Relaxed structures: Pd(001) on ZnTiO3(10−14) (ilmenite structure)

The metal film is strained to fit the substrate, and the learned potential PET-MAD placed it. DFT then relaxed the substrate's upper half and the film's two nearest planes, with the rest of the film rigid.

The interface (72 O, 64 Pd, 24 Ti and 24 Zn atoms), relaxed in r2SCAN+rVV10:
184
Lattice="-6.1524 -4.1839 0 8.5356 -12.5516 0 0 0 29.2317" pbc="T T F"
O 1.733 -12.959 5.5
O -1.112 -8.775 5.5
O -3.957 -4.591 5.5
O 4.179 -14.614 6.19
O 1.334 -10.43 6.19
O 5.176 -9.583 6.198
O -1.511 -6.246 6.19
O 2.331 -5.399 6.198
O -0.514 -1.215 6.198
Ti 0.235 -12.381 6.454
Ti -2.61 -8.197 6.454
Ti -5.455 -4.013 6.454
Zn 3.22 -10.2 6.655
Zn 0.375 -6.016 6.655
Zn -2.47 -1.832 6.655
Ti 2.836 -13.558 6.8
Ti -0.009 -9.374 6.8
Ti -2.854 -5.19 6.8
O 1.765 -15.252 7.012
Zn 5.952 -11.191 7.048
O -1.08 -11.068 7.012
Zn 3.107 -7.007 7.048
O -3.925 -6.884 7.012
Zn 0.262 -2.823 7.048
O 3.913 -11.952 7.207
O 1.068 -7.768 7.207
O -1.777 -3.585 7.207
O 1.14 -12.768 7.992
O -1.706 -8.584 7.992
O -4.551 -4.4 7.992
O 6.056 -13.075 8.17
O 3.211 -8.891 8.17
O 0.366 -4.707 8.17
O 3.368 -13.922 8.869
O 0.523 -9.738 8.869
O -2.322 -5.554 8.869
O 5.48 -10.578 8.982
O 2.635 -6.394 8.982
O -0.21 -2.211 8.982
Ti 4.355 -12.375 9.166
Ti 1.51 -8.191 9.166
Ti -1.335 -4.007 9.166
Zn 1.309 -14.439 9.307
Zn -1.536 -10.255 9.307
Zn -4.381 -6.072 9.307
Zn 1.179 -11.495 9.562
Zn -1.666 -7.312 9.562
Zn -4.511 -3.128 9.562
Ti 4.204 -9.401 9.673
Ti 1.358 -5.218 9.673
Ti -1.487 -1.034 9.673
O 3.127 -11.167 9.889
O 0.282 -6.983 9.889
O -2.563 -2.799 9.889
O 8.076 -12.04 9.955
O 5.231 -7.856 9.955
O 2.385 -3.672 9.955
O 5.403 -12.805 10.688
O 2.558 -8.621 10.688
O -0.287 -4.438 10.688
O 1.286 -13.224 10.931
O -1.555 -9.028 10.914
O -4.401 -4.845 10.909
O 4.771 -9.829 11.617
O 1.932 -5.637 11.607
O -0.909 -1.454 11.603
O 3.539 -14.89 11.682
O 0.711 -10.706 11.658
O -2.134 -6.525 11.657
Ti 2.494 -16.641 11.94
Zn 5.492 -14.595 11.933
Ti -0.352 -12.467 11.94
Ti -3.198 -8.276 11.936
Zn 2.666 -10.425 11.962
Zn -0.184 -6.217 11.961
Zn 5.446 -11.576 12.31
Zn 2.596 -7.403 12.274
Zn -0.232 -3.204 12.276
Ti -0.544 -9.549 12.397
Ti -3.397 -5.365 12.394
Ti 2.253 -13.756 12.45
O 7.389 -11.294 12.626
O 4.541 -7.08 12.603
O 1.709 -2.908 12.624
O 3.293 -12.178 12.728
O 0.47 -7.977 12.669
O -2.372 -3.799 12.651
O 0.638 -12.936 13.446
O 5.537 -13.324 13.49
O 2.677 -9.152 13.515
O -2.204 -8.753 13.458
O -0.146 -4.951 13.52
O -5.034 -4.576 13.456
O 2.805 -14.139 14.423
O 4.976 -10.834 14.437
O -0.025 -9.926 14.372
O 2.13 -6.6 14.379
O -2.845 -5.753 14.355
O -0.692 -2.441 14.364
Ti 3.841 -12.554 14.625
Ti 1.019 -8.345 14.59
Ti -1.814 -4.17 14.564
Zn 4.059 -6.282 14.771
Zn 1.223 -2.029 14.844
Ti 6.513 -13.794 14.944
Ti 3.685 -9.564 14.996
Ti 0.834 -5.394 15.015
Zn 0.567 -11.736 15.091
Zn 6.871 -10.47 15.129
Zn -2.207 -7.503 15.074
Zn 3.472 -15.906 15.15
O 4.72 -8.089 15.227
O -0.216 -7.154 15.247
O -3.068 -3.006 15.224
O 7.614 -12.332 15.344
O 2.582 -11.407 15.334
O 1.876 -3.857 15.359
O 4.979 -13.176 15.976
O 2.115 -8.866 15.994
O -0.731 -4.63 16.002
Pd -4.211 -4.94 17.295
Pd 5.938 -9.567 17.377
Pd 2.319 -14.372 17.532
Pd 7.939 -12.771 17.451
Pd 2.677 -11.763 17.496
Pd 3.7 -6.497 17.507
Pd 1.713 -3.361 17.455
Pd 4.919 -14.922 17.552
Pd 0.131 -11.182 17.608
Pd 0.619 -8.601 17.615
Pd -1.925 -8.156 17.552
Pd -1.619 -5.55 17.635
Pd -0.937 -2.855 17.564
Pd 5.348 -12.106 17.693
Pd 3.335 -9.147 17.706
Pd 1.114 -5.975 17.676
Pd 0.526 -1.779 19.547
Pd 3.357 -15.939 19.592
Pd 6.463 -13.838 19.602
Pd 3.828 -13.317 19.603
Pd 1.242 -12.79 19.608
Pd 6.93 -11.2 19.614
Pd -0.901 -9.656 19.64
Pd 4.803 -8.076 19.634
Pd -0.443 -7.047 19.645
Pd -3.06 -6.499 19.597
Pd 2.663 -4.92 19.629
Pd 0.042 -4.39 19.628
Pd -2.595 -3.893 19.595
Pd 4.32 -10.681 19.652
Pd 1.704 -10.183 19.65
Pd 2.188 -7.539 19.653
Pd 4.906 -14.872 21.662
Pd 2.301 -14.349 21.662
Pd 7.982 -12.78 21.662
Pd 5.377 -12.257 21.662
Pd 2.772 -11.734 21.662
Pd 0.167 -11.211 21.662
Pd 5.848 -9.642 21.662
Pd 3.244 -9.119 21.662
Pd 0.638 -8.596 21.662
Pd -1.967 -8.073 21.662
Pd 3.715 -6.504 21.662
Pd 1.11 -5.981 21.662
Pd -1.495 -5.458 21.662
Pd -4.1 -4.935 21.662
Pd 1.581 -3.366 21.662
Pd -1.024 -2.844 21.662
Pd 3.368 -15.918 23.608
Pd 6.444 -13.826 23.608
Pd 3.839 -13.303 23.608
Pd 1.234 -12.78 23.608
Pd 6.915 -11.211 23.608
Pd 4.31 -10.688 23.608
Pd 1.705 -10.165 23.608
Pd -0.9 -9.642 23.608
Pd 4.782 -8.073 23.608
Pd 2.176 -7.55 23.608
Pd -0.428 -7.027 23.608
Pd -3.034 -6.504 23.608
Pd 2.648 -4.936 23.608
Pd 0.043 -4.412 23.608
Pd -2.562 -3.889 23.608
Pd 0.514 -1.798 23.608

The substrate's slab alone (72 O, 24 Ti and 24 Zn atoms), relaxed in r2SCAN+rVV10:
120
Lattice="-6.1524 -4.1839 0 8.5356 -12.5516 0 0 0 29.2317" pbc="T T F"
O 1.733 -12.959 5.5
O -1.112 -8.775 5.5
O -3.957 -4.591 5.5
O 4.179 -14.614 6.19
O 1.334 -10.43 6.19
O 5.176 -9.583 6.198
O -1.511 -6.246 6.19
O 2.331 -5.399 6.198
O -0.514 -1.215 6.198
Ti 0.235 -12.381 6.454
Ti -2.61 -8.197 6.454
Ti -5.455 -4.013 6.454
Zn 3.22 -10.2 6.655
Zn 0.375 -6.016 6.655
Zn -2.47 -1.832 6.655
Ti 2.836 -13.558 6.8
Ti -0.009 -9.374 6.8
Ti -2.854 -5.19 6.8
O 1.765 -15.252 7.012
Zn 5.952 -11.191 7.048
O -1.08 -11.068 7.012
Zn 3.107 -7.007 7.048
O -3.925 -6.884 7.012
Zn 0.262 -2.823 7.048
O 3.913 -11.952 7.207
O 1.068 -7.768 7.207
O -1.777 -3.585 7.207
O 1.14 -12.768 7.992
O -1.706 -8.584 7.992
O -4.551 -4.4 7.992
O 6.056 -13.075 8.17
O 3.211 -8.891 8.17
O 0.366 -4.707 8.17
O 3.368 -13.922 8.869
O 0.523 -9.738 8.869
O -2.322 -5.554 8.869
O 5.48 -10.578 8.982
O 2.635 -6.394 8.982
O -0.21 -2.211 8.982
Ti 4.355 -12.375 9.166
Ti 1.51 -8.191 9.166
Ti -1.335 -4.007 9.166
Zn 1.309 -14.439 9.307
Zn -1.536 -10.255 9.307
Zn -4.381 -6.072 9.307
Zn 1.179 -11.495 9.562
Zn -1.666 -7.312 9.562
Zn -4.511 -3.128 9.562
Ti 4.204 -9.401 9.673
Ti 1.358 -5.218 9.673
Ti -1.487 -1.034 9.673
O 3.127 -11.167 9.889
O 0.282 -6.983 9.889
O -2.563 -2.799 9.889
O 8.076 -12.04 9.955
O 5.231 -7.856 9.955
O 2.385 -3.672 9.955
O 5.403 -12.805 10.688
O 2.558 -8.621 10.688
O -0.287 -4.438 10.688
O 1.295 -13.194 10.913
O -1.551 -9.01 10.913
O -4.396 -4.826 10.913
O 4.767 -9.815 11.619
O 1.922 -5.631 11.619
O -0.923 -1.447 11.619
O 3.556 -14.861 11.696
O 0.711 -10.677 11.696
O -2.135 -6.493 11.696
Ti 2.484 -16.633 11.909
Ti -0.361 -12.449 11.909
Ti -3.207 -8.265 11.909
Zn 5.505 -14.54 12.02
Zn 2.66 -10.356 12.02
Zn -0.185 -6.172 12.02
Zn 5.378 -11.601 12.266
Zn 2.533 -7.417 12.266
Zn -0.312 -3.233 12.266
Ti 2.335 -13.655 12.426
Ti -0.51 -9.471 12.426
Ti -3.355 -5.288 12.426
O 7.356 -11.268 12.594
O 4.511 -7.084 12.594
O 1.665 -2.9 12.594
O 3.324 -12.106 12.718
O 0.479 -7.922 12.718
O -2.367 -3.739 12.718
O 0.623 -12.957 13.418
O -2.222 -8.773 13.418
O -5.067 -4.59 13.418
O 5.548 -13.264 13.589
O 2.703 -9.08 13.589
O -0.142 -4.896 13.589
O 2.772 -14.077 14.378
O -0.073 -9.893 14.378
O -2.918 -5.71 14.378
Zn 6.883 -10.657 14.531
Zn 4.038 -6.473 14.531
Zn 1.193 -2.289 14.531
O 4.92 -10.777 14.579
O 2.074 -6.593 14.578
O -0.771 -2.41 14.579
Ti 3.85 -12.469 14.785
Ti 1.005 -8.286 14.785
Ti -1.84 -4.102 14.785
Zn 3.462 -15.832 14.933
Zn 0.617 -11.648 14.933
Zn -2.228 -7.464 14.933
Ti 6.451 -13.649 15.129
Ti 3.605 -9.465 15.129
Ti 0.76 -5.281 15.129
O 7.66 -12.262 15.386
O 2.504 -11.418 15.395
O 4.815 -8.078 15.386
O -0.341 -7.234 15.395
O 1.97 -3.894 15.386
O -3.187 -3.051 15.395
O 4.952 -13.073 16.084
O 2.107 -8.889 16.084
O -0.738 -4.705 16.084

The strained film alone (64 Pd atoms), relaxed in r2SCAN+rVV10:
64
Lattice="-6.1524 -4.1839 0 8.5356 -12.5516 0 0 0 29.2317" pbc="T T F"
Pd 5.277 -14.755 18.076
Pd 2.672 -14.232 18.076
Pd 8.353 -12.663 18.076
Pd 5.748 -12.14 18.076
Pd 3.143 -11.617 18.076
Pd 0.538 -11.094 18.076
Pd 6.219 -9.525 18.076
Pd 3.614 -9.002 18.076
Pd 1.009 -8.479 18.076
Pd -1.596 -7.956 18.076
Pd 4.085 -6.387 18.076
Pd 1.48 -5.864 18.076
Pd -1.125 -5.341 18.076
Pd -3.73 -4.818 18.076
Pd 1.951 -3.249 18.076
Pd -0.654 -2.726 18.076
Pd 3.739 -15.8 20.105
Pd 6.815 -13.708 20.105
Pd 4.21 -13.185 20.105
Pd 1.605 -12.662 20.105
Pd 7.287 -11.093 20.105
Pd 4.682 -10.57 20.105
Pd 2.077 -10.047 20.105
Pd -0.528 -9.524 20.105
Pd 5.153 -7.955 20.105
Pd 2.548 -7.432 20.105
Pd -0.057 -6.909 20.105
Pd -2.662 -6.386 20.105
Pd 3.019 -4.818 20.105
Pd 0.414 -4.295 20.105
Pd -2.191 -3.771 20.105
Pd 0.885 -1.68 20.105
Pd 5.279 -14.753 22.144
Pd 2.674 -14.23 22.144
Pd 8.355 -12.661 22.144
Pd 5.75 -12.138 22.144
Pd 3.145 -11.615 22.144
Pd 0.54 -11.092 22.144
Pd 6.221 -9.523 22.144
Pd 3.616 -9 22.144
Pd 1.011 -8.477 22.144
Pd -1.594 -7.954 22.144
Pd 4.087 -6.385 22.144
Pd 1.482 -5.862 22.144
Pd -1.123 -5.339 22.144
Pd -3.728 -4.816 22.144
Pd 1.954 -3.247 22.144
Pd -0.651 -2.724 22.144
Pd 3.741 -15.799 24.09
Pd 6.817 -13.707 24.09
Pd 4.212 -13.184 24.09
Pd 1.607 -12.661 24.09
Pd 7.288 -11.092 24.09
Pd 4.683 -10.569 24.09
Pd 2.078 -10.046 24.09
Pd -0.527 -9.523 24.09
Pd 5.154 -7.954 24.09
Pd 2.549 -7.431 24.09
Pd -0.056 -6.908 24.09
Pd -2.661 -6.385 24.09
Pd 3.02 -4.816 24.09
Pd 0.415 -4.293 24.09
Pd -2.19 -3.77 24.09
Pd 0.887 -1.678 24.09
